Relaxed point defects in K3TaNb2O9 (P3m1)

Each is one defect in a periodic cell, named by the atoms that it adds and removes. Nearby atoms may have rearranged, and its site needn't be the most stable one. Unless it was free, the lattice is the bulk crystal's, which may come from another functional.

One Ta vacancy (K18Nb12O54Ta5, charge -5), loosely relaxed in r2SCAN:
89
Lattice="8.4995 4.9072 0 0 9.8143 0 0 0 13.9173" pbc="T T T"
K 8.498 4.908 0.122
Nb 0.002 3.272 1.204
Nb 2.838 8.176 1.208
Nb 5.667 13.084 1.205
O 0.001 1.76 2.163
O 6.976 4.028 2.164
O 1.521 8.937 2.159
K 2.697 1.558 2.335
O 4.18 4.058 2.253
O 1.422 4.171 2.253
O 2.895 6.5 2.253
K 5.806 6.463 2.339
O 4.319 8.965 2.254
O 7.075 9.074 2.252
O 5.6 11.406 2.253
K 8.499 11.608 2.336
Ta 2.835 4.905 3.485
Ta 5.669 9.815 3.485
O 2.881 3.307 4.582
K 5.782 3.341 4.566
O 1.422 5.669 4.582
O 4.194 5.753 4.581
K 8.497 8.044 4.565
K 2.715 8.247 4.565
O 5.617 8.214 4.58
O 7.077 10.573 4.583
O 4.302 10.657 4.582
O 1.523 0.886 4.659
O 6.974 5.787 4.665
O 8.494 12.962 4.661
Nb 5.732 6.505 5.732
Nb 0.003 6.621 5.73
Nb 2.769 11.41 5.732
K 8.497 4.909 6.781
O 4.312 2.498 6.924
K 2.833 4.908 6.924
O 4.186 7.399 6.924
O 8.494 9.742 6.925
K 5.666 9.816 6.923
O 1.446 2.473 6.952
O 5.633 4.929 6.955
O 1.415 7.325 6.952
O 7.049 7.381 6.953
O 2.864 9.836 6.952
O 7.082 12.234 6.953
Nb 0.001 3.311 8.083
Nb 2.868 8.159 8.089
Nb 5.633 13.066 8.084
K 2.826 1.635 9.235
O 1.419 4.104 9.243
O 4.235 4.09 9.244
O 7.095 4.102 9.227
O 2.84 6.536 9.243
K 5.673 6.54 9.235
O 8.496 6.528 9.227
O 1.4 9.007 9.224
O 4.26 8.997 9.243
O 7.076 9.011 9.243
O 5.656 11.443 9.243
K 8.498 11.458 9.236
Ta 2.835 4.905 10.435
Ta 8.498 4.909 10.383
Ta 5.669 9.814 10.435
O 1.402 0.813 11.511
O 2.823 3.282 11.5
O 1.426 5.73 11.5
O 4.245 5.716 11.501
O 7.096 5.718 11.514
O 5.673 8.189 11.501
O 4.251 10.623 11.5
O 7.069 10.637 11.501
O 8.498 13.102 11.512
K 0.001 3.274 11.559
K 5.665 3.27 11.56
K 2.835 8.178 11.56
Nb 5.685 6.532 12.759
Nb 0.004 6.565 12.758
Nb 2.817 11.437 12.758
O 4.216 2.439 13.774
O 1.421 2.487 13.814
O 5.635 4.899 13.816
O 1.44 7.341 13.816
O 4.28 7.345 13.771
O 7.075 7.394 13.816
O 2.862 9.805 13.815
O 8.497 9.851 13.774
O 7.058 12.249 13.815
K 2.834 4.906 13.874
K 5.667 9.815 13.874

One Nb vacancy (K18Nb11O54Ta6, charge -5), loosely relaxed in r2SCAN:
89
Lattice="8.4995 4.9072 0 0 9.8143 0 0 0 13.9173" pbc="T T T"
Nb 0.026 3.255 1.178
Nb 2.836 8.209 1.178
Nb 5.641 13.067 1.176
O 1.417 4.129 2.225
O 4.244 4.129 2.221
O 7.056 4.078 2.175
O 8.465 6.521 2.224
O 2.83 6.57 2.173
O 1.379 8.98 2.221
O 4.283 8.98 2.223
O 7.104 8.985 2.17
O 5.696 11.429 2.223
K 0 6.54 2.269
K 5.664 6.544 2.269
K 2.832 1.636 2.499
Ta 2.835 4.925 3.508
Ta 5.685 9.803 3.511
Ta 8.484 14.711 3.509
O 2.835 3.422 4.483
O 7.015 5.674 4.54
O 1.427 5.808 4.541
O 4.238 5.813 4.539
O 5.744 8.147 4.539
O 1.286 10.554 4.484
O 4.378 10.557 4.481
O 7.149 10.581 4.539
O 8.416 13.052 4.539
K 0.163 3.178 4.676
K 5.502 3.177 4.672
K 2.832 8.363 4.673
Nb 0.003 6.543 5.795
Nb 5.668 6.541 5.795
K 0.124 0.074 6.869
K 2.832 4.768 6.869
O 5.708 4.934 6.903
O 1.415 7.313 6.904
O 4.249 7.317 6.902
O 7.039 7.387 6.903
O 8.457 9.84 6.902
K 5.543 9.887 6.868
O 7.122 12.292 6.903
O 1.311 2.517 7.007
O 4.353 2.522 7.002
O 2.827 9.693 7.004
Nb 0.065 3.234 8.072
Nb 2.836 8.257 8.07
Nb 5.603 13.046 8.071
K 2.83 1.638 9.097
O 7.147 4.133 9.244
K 0 6.542 9.237
O 2.828 6.468 9.243
K 5.665 6.544 9.237
O 7.017 9.036 9.243
O 1.393 4.114 9.284
O 4.267 4.112 9.283
O 8.468 6.552 9.285
O 1.407 8.97 9.285
O 4.258 8.967 9.282
O 5.693 11.457 9.281
Ta 2.835 4.944 10.393
Ta 5.698 9.797 10.397
Ta 8.469 14.703 10.393
O 1.412 0.821 11.532
O 2.829 3.273 11.53
O 1.429 5.729 11.546
O 4.233 5.728 11.545
O 7.087 5.714 11.547
O 5.674 8.192 11.545
O 4.249 10.632 11.529
O 7.075 10.621 11.545
O 8.489 13.1 11.546
K 0.004 3.272 11.56
K 5.661 3.269 11.559
K 2.835 8.182 11.56
Nb 2.831 1.636 12.693
Nb 0.003 6.542 12.749
Nb 5.668 6.541 12.749
O 1.419 2.453 13.841
O 4.242 2.453 13.838
O 0.007 4.907 13.826
O 5.653 4.907 13.826
O 1.41 7.372 13.827
O 4.25 7.372 13.825
O 7.087 7.354 13.828
O 2.829 9.821 13.839
O 7.072 12.262 13.826
K 2.833 4.909 13.868
K 8.495 4.905 13.87
K 5.669 9.813 13.868

One interstitial O atom (K18Nb12O55Ta6, charge -2), loosely relaxed in r2SCAN:
91
Lattice="8.4995 4.9072 0 0 9.8143 0 0 0 13.9173" pbc="T T T"
Nb 5.685 3.304 1.138
Nb 2.878 8.237 1.176
Nb 8.385 8.252 1.196
K 2.753 1.776 2.082
O 4.369 8.898 2.155
O 0.013 1.628 2.264
O 1.429 4.098 2.292
O 4.258 4.129 2.254
O 2.827 6.523 2.285
K 5.67 6.565 2.293
O 1.436 9.017 2.293
O 7.072 9.015 2.294
K 8.489 11.47 2.28
O 7.104 13.906 2.271
O 5.614 11.46 2.361
Ta 2.825 4.914 3.439
Ta 0.056 0.054 3.477
Ta 5.427 9.968 3.631
O 3.491 10.196 3.939
O 2.922 3.227 4.546
K 5.752 3.487 4.549
O 7.065 5.775 4.542
O 7.24 10.572 4.514
K 0.017 3.278 4.614
O 1.478 5.677 4.613
O 4.257 5.727 4.584
O 0.014 8.198 4.585
O 5.609 8.261 4.634
O 1.272 0.881 4.67
K 2.752 7.987 4.663
O 5.036 11.075 5.238
Nb 3.077 11.322 5.553
Nb 8.426 11.424 5.733
Nb 5.675 6.573 5.762
O 1.448 2.458 6.923
O 0.028 4.922 6.936
K 2.839 4.905 6.897
O 5.717 4.927 6.913
O 4.274 7.329 6.938
O 1.451 7.371 6.939
O 7.114 7.36 6.906
K 0.034 9.818 6.92
O 2.92 9.809 6.859
O 7.093 12.264 6.897
O 4.177 2.567 7.05
K 5.768 9.698 7.113
Nb 0.121 3.22 8.034
Nb 5.615 3.267 8.064
Nb 2.814 8.187 8.081
O 0.037 1.627 9.249
O 1.48 4.098 9.246
K 0.008 6.536 9.231
K 5.701 6.565 9.232
O 1.445 9.014 9.233
K 2.862 11.431 9.224
O 7.139 13.917 9.244
O 4.308 4.153 9.287
O 2.859 6.546 9.258
O 4.287 8.995 9.255
O 7.123 8.995 9.286
O 5.707 11.458 9.253
Ta 2.85 4.927 10.394
Ta 8.474 4.913 10.396
Ta 5.707 9.817 10.401
O 2.874 3.288 11.524
O 7.121 5.719 11.55
O 0.026 8.19 11.549
O 1.444 10.621 11.524
O 4.297 10.623 11.537
K 0.011 3.283 11.562
O 1.453 5.723 11.552
O 4.27 5.722 11.553
K 2.85 8.206 11.563
O 5.692 8.182 11.564
O 7.104 10.631 11.563
K 5.682 13.075 11.567
Nb 2.807 1.671 12.701
Nb 0.035 6.569 12.733
Nb 5.645 6.567 12.718
O 1.437 2.458 13.807
O 4.24 7.317 13.838
K 0.016 0.029 13.885
O 0.011 4.906 13.88
K 2.825 4.911 13.884
O 5.697 4.9 13.87
O 1.42 7.35 13.874
O 7.083 7.365 13.885
O 2.845 9.797 13.863
K 5.661 9.856 13.884
O 4.278 12.269 13.863
O 7.097 12.255 13.894

One interstitial Ta atom (K18Nb12O54Ta7, charge +5), loosely relaxed in r2SCAN:
91
Lattice="8.4995 4.9072 0 0 9.8143 0 0 0 13.9173" pbc="T T T"
Nb 2.826 8.198 1.04
Nb 8.478 8.275 1.084
Nb 5.555 3.208 1.164
O 1.363 8.96 2.124
K 2.855 1.666 2.209
O 2.873 6.543 2.237
K 5.652 6.562 2.23
O 0.006 1.683 2.309
O 1.445 4.121 2.283
O 4.243 4.07 2.255
O 7.028 4.15 2.3
K 0.014 6.555 2.269
O 4.282 9.036 2.282
O 7.119 9.04 2.259
O 5.711 11.455 2.251
Ta 8.479 4.921 3.139
Ta 2.794 4.991 3.392
Ta 5.682 9.733 3.41
O 1.866 10.284 4.272
K 3.11 7.976 4.418
O 4.415 5.688 4.507
O 0.284 8.214 4.539
O 5.789 8.167 4.546
O 7.173 10.686 4.532
K 0.029 3.26 4.623
O 2.853 3.306 4.566
K 5.789 3.343 4.606
O 1.544 5.747 4.632
O 4.454 10.694 4.614
O 7.795 5.512 4.932
Nb 3.11 1.806 5.658
Ta 1.079 9.575 5.781
Nb 8.404 11.378 5.779
Nb 5.564 6.544 5.872
O 1.287 1.722 6.532
O 2.876 9.674 6.648
O 1.27 7.811 6.783
O 0.096 4.926 6.899
K 2.82 4.941 6.935
O 5.581 4.916 6.924
O 4.209 7.332 6.861
K 5.654 9.811 6.932
O 7.08 12.29 6.895
O 4.188 2.495 6.986
O 7.055 7.425 6.964
K 7.9 5.096 7.561
Nb 2.799 8.23 8.234
Nb 8.36 8.239 8.236
Nb 5.619 3.25 8.285
O 1.448 4.07 9.145
K 2.766 1.663 9.23
O 4.206 4.104 9.24
O 2.754 6.568 9.151
O 4.225 9.042 9.188
O 1.374 9.094 9.209
O 7.067 9.081 9.244
O 5.615 11.42 9.218
K 5.569 6.577 9.327
O 8.471 6.629 9.347
K 8.467 11.493 9.261
O 6.984 4.037 9.445
Ta 2.764 4.908 10.465
Ta 5.608 9.845 10.546
Ta 8.476 4.947 10.56
O 2.791 3.293 11.531
O 1.376 5.725 11.477
O 4.203 5.747 11.511
O 5.647 8.214 11.513
O 4.212 10.653 11.524
O 7.039 10.678 11.546
O 1.402 0.823 11.578
K 5.612 3.294 11.629
O 7.091 5.758 11.575
O 0.042 8.217 11.566
K 2.826 8.178 11.578
K 8.457 8.223 11.605
Nb 2.776 1.679 12.743
Nb 8.45 11.511 12.746
Nb 5.634 6.508 12.776
K 8.464 4.941 13.843
O 1.47 7.341 13.817
O 4.262 12.273 13.837
O 1.429 2.461 13.884
O 0.025 4.929 13.854
K 2.822 4.929 13.863
O 5.66 4.934 13.854
O 4.272 7.397 13.853
O 7.093 7.389 13.876
O 2.856 9.833 13.852
K 5.655 9.823 13.884
O 7.126 12.306 13.87

One interstitial Nb atom (K18Nb13O54Ta6, charge +5), loosely relaxed in r2SCAN:
91
Lattice="8.4995 4.9072 0 0 9.8143 0 0 0 13.9173" pbc="T T T"
Nb 0.079 3.251 0.979
Nb 5.715 13.078 0.967
Nb 2.877 8.268 1.178
O 7.224 13.95 2.076
K 0.112 6.518 2.188
O 5.706 11.333 2.174
O 0.079 1.645 2.28
O 4.302 4.014 2.303
O 1.478 4.058 2.33
K 5.701 6.519 2.256
O 7.104 8.925 2.279
O 1.461 8.969 2.252
K 2.909 11.453 2.281
O 2.939 6.51 2.362
O 4.242 9.029 2.37
Ta 2.878 4.87 3.302
Ta 8.465 4.99 3.33
Ta 5.849 9.774 3.307
K 6.26 12.882 3.936
O 7.126 5.67 4.549
O 0.1 8.167 4.545
O 1.495 10.564 4.478
O 7.127 10.56 4.534
K 0.016 3.273 4.586
O 1.498 5.744 4.627
K 2.842 8.159 4.591
O 5.581 8.187 4.575
O 4.396 5.308 4.709
O 2.831 3.393 4.799
O 4.401 11.289 4.942
Nb 0.136 6.554 5.632
Nb 4.626 3.514 5.733
Nb 5.654 6.69 5.796
Nb 2.582 11.261 5.814
O 6.42 12.47 6.578
O 4.162 7.341 6.839
O 1.243 2.385 6.857
K 8.373 4.858 6.917
O 7.001 7.297 6.934
O 2.829 9.771 6.909
K 5.656 9.842 6.909
O 8.401 9.827 6.942
O 5.416 4.883 6.956
O 1.228 7.384 6.975
K 2.587 5.132 7.085
O 3.796 2.782 7.211
Nb 0.013 3.356 8.121
Nb 2.833 8.173 8.248
Nb 5.727 13.068 8.39
O 1.435 4.061 9.234
O 4.254 8.972 9.23
O 7.054 8.962 9.245
O 5.675 11.38 9.214
O 7.186 13.844 9.226
K 0.035 6.526 9.282
O 2.827 6.521 9.275
O 8.486 6.517 9.253
K 5.668 6.551 9.252
O 1.433 9.009 9.266
K 2.807 11.423 9.297
O 4.314 4.125 9.368
Ta 0.037 0.113 10.451
Ta 2.856 4.896 10.488
Ta 5.746 9.766 10.476
O 1.424 5.682 11.543
O 7.091 5.684 11.538
O 0.032 8.166 11.542
O 5.669 8.157 11.546
O 4.269 10.613 11.523
O 7.085 10.595 11.529
K 0.027 3.278 11.561
O 2.842 3.259 11.556
O 4.224 5.728 11.588
K 2.861 8.181 11.602
O 1.43 10.624 11.575
K 5.72 13.076 11.604
Nb 0.102 6.622 12.695
Nb 5.646 6.564 12.737
Nb 2.914 11.423 12.679
O 5.658 4.868 13.836
K 0.06 9.823 13.832
K 5.729 9.794 13.847
O 7.098 12.226 13.828
O 4.276 12.254 13.84
O 1.481 2.438 13.881
O 0.033 4.879 13.89
K 2.86 4.919 13.879
O 1.462 7.32 13.874
O 4.32 7.347 13.911
O 7.136 7.312 13.866
O 2.896 9.794 13.877

O in place of one K atom (K17Nb12O55Ta6, charge +1), loosely relaxed in r2SCAN:
90
Lattice="8.4995 4.9072 0 0 9.8143 0 0 0 13.9173" pbc="T T T"
Nb 2.807 8.202 1.218
Nb 5.721 13.1 1.202
Nb 0.002 3.378 1.344
O 1.474 4.115 2.221
O 2.848 6.542 2.243
O 1.422 9.018 2.249
O 4.247 9.012 2.245
O 7.024 9.023 2.22
O 5.646 11.45 2.24
K 2.831 1.636 2.277
O 4.252 4.111 2.251
O 7.08 4.111 2.252
K 5.678 6.542 2.272
K 0.007 6.602 2.309
O 0 1.727 2.361
Ta 0.005 0.028 3.503
Ta 2.891 4.918 3.516
Ta 5.63 9.833 3.531
O 2.832 3.293 4.547
O 1.427 5.721 4.529
O 5.664 8.202 4.544
O 7.069 10.629 4.526
O 8.498 13.116 4.541
O 1.411 0.816 4.562
O 4.259 5.736 4.559
O 7.087 5.723 4.564
K 2.827 8.177 4.635
O 4.238 10.641 4.556
K 5.683 13.081 4.633
K 0.006 3.284 4.665
Nb 0.02 6.531 5.813
Nb 5.662 6.524 5.821
Nb 2.848 11.436 5.823
O 1.407 2.459 6.884
O 4.238 2.459 6.876
K 2.839 4.897 6.931
O 5.663 4.917 6.888
O 1.422 7.351 6.869
O 4.258 7.365 6.879
O 7.089 7.372 6.881
K 0.006 9.776 6.926
O 2.835 9.821 6.889
K 5.672 9.806 6.932
O 8.498 9.819 6.877
O 7.072 12.257 6.872
Nb 0.002 3.189 8.101
Nb 2.836 8.156 8.174
Nb 5.692 13.053 8.167
O 1.416 4.076 9.201
O 4.238 4.064 9.232
K 0.006 6.52 9.235
O 2.833 6.51 9.211
K 5.654 6.499 9.22
O 8.498 6.516 9.191
O 1.401 8.971 9.198
O 4.26 8.971 9.231
O 7.082 8.98 9.203
K 2.853 11.409 9.221
O 5.665 11.415 9.209
O 7.097 13.879 9.197
Ta 2.754 4.822 10.409
Ta 5.759 9.739 10.423
Ta 0.009 9.782 10.502
O 7.049 5.698 11.435
O 1.451 10.613 11.434
O 2.795 3.26 11.537
O 1.419 5.69 11.507
O 4.214 5.705 11.507
O 0.001 8.144 11.507
O 5.708 8.166 11.536
O 4.285 10.604 11.503
O 7.079 10.601 11.509
K 0.005 3.242 11.553
K 2.829 8.127 11.572
K 5.68 13.032 11.569
Nb 5.558 6.401 12.663
Nb 2.948 11.309 12.67
Nb 0.019 6.563 12.796
O 8.495 6.2 13.61
O 1.167 2.194 13.807
O 5.632 4.841 13.791
O 7.347 7.1 13.812
O 1.454 7.282 13.84
O 2.869 9.747 13.788
O 8.496 9.747 13.837
O 7.047 12.196 13.844
O 4.111 2.446 13.854
K 2.829 4.887 13.879
O 4.391 7.351 13.856
K 5.678 9.796 13.876

O in place of one K atom (K17Nb12O55Ta6, charge -3), loosely relaxed in r2SCAN:
90
Lattice="8.4995 4.9072 0 0 9.8143 0 0 0 13.9173" pbc="T T T"
O 4.142 2.453 0.018
O 8.389 9.897 0.008
O 1.216 1.328 0.472
Nb 0.177 2.981 0.92
Nb 5.641 13.066 1.043
Nb 2.741 8.223 1.097
O 1.475 3.986 2.202
K 5.659 6.522 2.228
K 8.483 11.396 2.243
O 4.274 4.084 2.306
O 2.833 6.493 2.286
O 4.255 8.946 2.309
O 1.427 8.973 2.316
O 7.078 8.955 2.279
O 5.671 11.403 2.274
O 7.075 13.847 2.302
O 8.39 6.554 2.449
K 2.92 11.382 2.388
Ta 5.722 9.737 3.323
Ta 2.788 4.853 3.366
Ta 8.419 4.883 3.379
O 1.412 5.673 4.545
O 2.839 3.256 4.579
O 7.067 5.63 4.621
O 4.228 5.69 4.588
O 0.012 8.149 4.584
K 2.818 8.141 4.584
O 5.683 8.142 4.59
K 8.494 8.146 4.576
O 1.402 10.582 4.603
O 4.263 10.59 4.61
O 7.072 10.598 4.584
K 5.636 13.028 4.574
Nb 5.6 6.512 5.699
Nb 2.803 11.366 5.707
Nb 8.454 11.41 5.719
O 1.434 2.436 6.904
O 0.018 4.898 6.889
K 2.795 4.865 6.892
O 5.681 4.889 6.919
O 1.436 7.34 6.902
O 4.259 7.328 6.907
O 7.095 7.335 6.888
O 2.847 9.8 6.924
K 5.642 9.783 6.9
O 7.097 12.245 6.905
O 4.269 12.26 6.924
K 8.481 14.687 6.911
Nb 5.612 3.261 8.055
Nb 2.776 8.12 8.109
Nb 8.432 8.118 8.066
O 0.006 1.614 9.221
O 1.434 4.102 9.226
O 4.261 4.121 9.208
O 2.842 6.535 9.244
K 5.639 6.531 9.212
O 1.414 8.988 9.238
O 4.26 8.987 9.228
O 7.071 8.99 9.186
K 2.789 11.417 9.233
O 5.663 11.442 9.243
K 8.466 11.409 9.22
O 7.11 13.894 9.236
Ta 2.789 4.804 10.42
Ta 5.548 9.85 10.425
Ta 8.433 14.652 10.454
O 2.941 3.228 11.437
K 8.353 8.173 11.384
O 1.408 0.845 11.529
O 4.252 5.723 11.535
O 7.065 5.708 11.499
O 0.011 8.167 11.516
O 5.664 8.169 11.529
O 4.25 10.602 11.542
O 7.082 10.617 11.518
O 1.428 5.688 11.557
K 2.791 8.174 11.567
K 5.634 13.049 11.567
Nb 5.624 6.537 12.688
Nb 8.467 11.354 12.742
Nb 2.512 1.661 12.898
O 1.42 3.264 13.299
O 7.118 7.375 13.825
O 3.019 9.688 13.825
O 7.015 12.256 13.833
O 5.654 4.883 13.866
K 2.94 5.048 13.908
O 1.431 7.334 13.875
O 4.305 7.317 13.879
K 5.661 9.78 13.861

O in place of one K atom (K17Nb12O55Ta6, charge +2, atomic moments summing to 0.9 μB), loosely relaxed in r2SCAN:
90
Lattice="8.4995 4.9072 0 0 9.8143 0 0 0 13.9173" pbc="T T T"
Nb 5.705 3.301 1.219
Nb 2.8 8.211 1.223
Nb 0.005 3.434 1.372
O 1.486 4.124 2.232
O 7.083 4.119 2.243
O 2.847 6.544 2.247
O 1.417 9.026 2.242
O 4.243 9.017 2.25
O 7.017 9.031 2.233
O 5.65 11.452 2.247
K 2.83 1.644 2.282
O 4.257 4.112 2.252
K 0.003 6.622 2.313
K 5.669 6.552 2.285
O 8.497 6.638 2.349
Ta 2.888 4.938 3.538
Ta 8.498 4.95 3.504
Ta 5.619 9.845 3.539
O 1.429 5.724 4.536
O 7.066 10.634 4.534
O 8.497 13.121 4.545
O 1.408 0.823 4.563
O 2.833 3.3 4.552
O 4.266 5.742 4.566
O 7.087 5.728 4.565
K 2.824 8.185 4.636
O 5.662 8.21 4.553
O 4.232 10.649 4.563
K 5.679 13.09 4.637
K 0.002 3.289 4.664
Nb 0.008 6.543 5.816
Nb 5.658 6.529 5.824
Nb 2.85 11.438 5.822
O 1.409 2.46 6.885
O 4.239 2.458 6.884
K 2.836 4.899 6.932
O 5.663 4.917 6.896
O 1.424 7.352 6.873
O 4.26 7.365 6.884
O 7.092 7.369 6.883
K 0.004 9.775 6.924
O 2.835 9.822 6.891
K 5.669 9.808 6.932
O 8.498 9.822 6.885
O 7.072 12.26 6.878
Nb 0.005 3.184 8.074
Nb 2.834 8.151 8.171
Nb 5.681 13.055 8.168
O 0.001 1.606 9.191
O 1.417 4.068 9.197
O 4.239 4.054 9.243
K 0.006 6.525 9.225
O 2.833 6.501 9.211
K 5.657 6.493 9.212
O 1.406 8.969 9.204
O 4.264 8.962 9.24
O 7.089 8.971 9.199
K 2.849 11.4 9.21
O 5.668 11.407 9.213
O 7.099 13.877 9.205
Ta 2.729 4.816 10.394
Ta 5.787 9.726 10.397
Ta 0.004 9.79 10.479
O 7.067 5.704 11.45
O 1.44 10.613 11.448
O 2.778 3.247 11.546
K 0.01 3.259 11.518
O 1.419 5.678 11.504
O 4.207 5.694 11.5
O 0.001 8.14 11.509
O 5.732 8.156 11.546
O 4.296 10.593 11.5
O 7.086 10.589 11.503
K 2.824 8.125 11.565
K 5.681 13.036 11.566
Nb 5.521 6.387 12.637
Nb 2.99 11.293 12.634
Nb 0.008 6.594 12.784
O 0.009 1.332 13.532
O 1.127 2.142 13.832
O 0.002 4.79 13.831
O 5.644 4.837 13.785
O 7.392 7.042 13.833
O 1.454 7.264 13.843
O 2.856 9.744 13.781
O 7.053 12.174 13.844
O 4.097 2.438 13.86
K 2.829 4.887 13.88
O 4.413 7.349 13.861
K 5.68 9.795 13.882

O in place of one Ta atom (K18Nb12O55Ta5, charge -1), loosely relaxed in r2SCAN:
90
Lattice="8.4995 4.9072 0 0 9.8143 0 0 0 13.9173" pbc="T T T"
K 8.481 4.898 0.125
Nb 5.65 3.262 1.191
Nb 8.492 8.139 1.199
Nb 2.793 8.187 1.207
O 8.489 6.669 2.214
O 1.51 8.929 2.214
O 5.591 11.399 2.25
O 6.956 13.82 2.201
K 2.722 1.571 2.335
O 4.173 4.062 2.254
O 1.424 4.174 2.277
O 2.912 6.51 2.252
K 5.745 6.493 2.296
O 4.315 8.972 2.284
O 7.088 9.084 2.253
K 8.492 11.539 2.291
Ta 2.818 4.911 3.43
Ta 5.666 9.798 3.428
O 8.235 4.767 3.961
O 7.275 5.488 4.526
O 4.341 5.738 4.53
O 1.447 5.833 4.55
O 5.769 8.16 4.549
O 7.135 10.715 4.529
O 8.382 13.39 4.524
K 0.027 3.178 4.568
O 2.849 3.344 4.603
K 5.641 3.257 4.601
K 2.763 8.253 4.571
O 4.316 10.621 4.608
O 1.523 10.688 4.705
Nb 2.823 11.44 5.756
Nb 5.544 6.596 5.862
Nb 8.486 11.32 5.863
O 7.125 7.331 6.823
O 1.405 7.43 6.819
K 0.007 0.013 6.946
O 4.312 2.503 6.902
O 0.013 4.891 6.876
K 2.832 4.897 6.931
O 5.7 4.943 6.867
O 4.233 7.384 6.877
K 5.652 9.826 6.93
O 7.123 12.281 6.869
O 1.449 2.491 6.954
O 2.885 9.836 6.956
Nb 5.642 3.257 8.135
Nb 0.017 3.183 8.177
Nb 2.766 8.236 8.18
O 1.39 4.108 9.212
O 4.248 4.11 9.198
O 7.103 4.108 9.21
O 2.807 6.535 9.162
O 8.489 6.519 9.225
O 1.386 9.008 9.224
O 4.246 8.973 9.214
O 7.056 8.988 9.162
O 5.676 11.448 9.198
K 2.843 1.645 9.259
K 5.643 6.535 9.262
K 8.477 11.44 9.262
Ta 2.819 4.916 10.455
Ta 8.447 4.878 10.507
Ta 5.67 9.798 10.454
O 1.39 0.81 11.503
O 2.816 3.289 11.478
O 1.422 5.742 11.485
O 4.229 5.732 11.482
O 7.077 5.72 11.513
O 5.68 8.186 11.487
O 4.251 10.618 11.479
O 7.073 10.624 11.48
O 8.488 13.093 11.514
K 5.643 3.26 11.575
K 2.829 8.176 11.589
K 8.494 8.182 11.588
Nb 5.646 6.542 12.792
Nb 2.816 11.435 12.769
Nb 8.489 11.435 12.792
O 4.213 2.441 13.784
O 1.419 2.476 13.827
O 0.005 4.941 13.789
O 5.632 4.9 13.819
O 1.425 7.351 13.825
O 4.274 7.359 13.788
O 7.073 7.383 13.826
O 2.849 9.816 13.827
O 7.051 12.249 13.816
K 2.822 4.905 13.871
K 5.657 9.811 13.872

O in place of one Ta atom (K18Nb12O55Ta5, charge -3), loosely relaxed in r2SCAN:
90
Lattice="8.4995 4.9072 0 0 9.8143 0 0 0 13.9173" pbc="T T T"
K 0.001 0.004 0.13
Nb 0.009 3.285 1.199
Nb 5.688 3.299 1.192
Nb 2.824 8.189 1.206
O 8.491 6.66 2.104
O 4.175 4.034 2.224
O 6.974 4.027 2.19
O 1.524 8.94 2.177
O 4.323 8.932 2.231
O 7.068 9.071 2.245
K 2.698 1.575 2.31
O 1.431 4.162 2.25
O 2.895 6.493 2.265
K 5.81 6.482 2.314
K 0.001 6.649 2.289
O 5.593 11.4 2.262
Ta 5.652 9.834 3.443
Ta 2.861 4.911 3.456
O 0.021 0.297 4.474
O 4.327 5.663 4.532
O 4.178 10.569 4.537
O 8.467 12.761 4.542
O 1.245 1.105 4.568
O 2.881 3.241 4.555
O 1.496 5.625 4.621
O 7.269 5.95 4.596
O 5.627 8.142 4.554
K 2.679 8.236 4.551
K 8.492 8.256 4.568
O 7.002 10.524 4.618
K 5.809 13.141 4.554
Nb 2.857 1.67 5.797
Nb 0.006 6.569 5.766
Nb 5.652 6.595 5.79
O 2.798 9.775 6.835
K 2.843 4.901 6.919
O 5.682 4.864 6.851
O 1.425 7.315 6.927
O 4.257 7.328 6.87
O 8.484 9.691 6.898
K 5.662 9.812 6.918
O 4.241 12.234 6.877
O 7.075 12.213 6.94
O 1.451 2.433 6.961
O 7.045 7.334 6.958
K 8.493 14.713 6.99
Nb 0.007 3.292 8.104
Nb 5.699 3.293 8.124
Nb 2.805 8.189 8.135
K 2.835 1.64 9.243
O 1.42 4.093 9.226
O 4.237 4.09 9.172
O 2.854 6.533 9.191
K 5.664 6.548 9.241
O 8.493 6.493 9.225
O 1.414 8.988 9.208
O 4.255 8.998 9.161
O 7.074 8.997 9.229
O 5.636 11.437 9.197
K 8.497 11.435 9.242
O 7.084 13.891 9.21
Ta 2.836 4.9 10.437
Ta 5.673 9.822 10.429
Ta -0.001 0.036 10.469
O 2.838 3.271 11.47
O 1.435 5.732 11.473
O 4.252 5.7 11.47
O 7.088 5.701 11.502
O 5.648 8.177 11.467
O 1.403 10.608 11.507
O 4.237 10.606 11.467
O 7.056 10.637 11.477
O 8.494 13.084 11.477
K 0.001 3.286 11.556
K 2.839 8.173 11.564
K 5.662 13.081 11.562
Nb 0.007 6.563 12.759
Nb 5.668 6.559 12.769
Nb 2.84 11.448 12.775
O 8.492 9.842 13.742
O 1.429 2.493 13.787
O 5.64 4.894 13.808
O 1.434 7.337 13.809
O 4.261 7.327 13.761
O 7.067 7.4 13.784
O 2.858 9.798 13.808
O 4.235 12.233 13.765
O 7.067 12.25 13.809
K 2.837 4.908 13.863
K 5.669 9.819 13.861
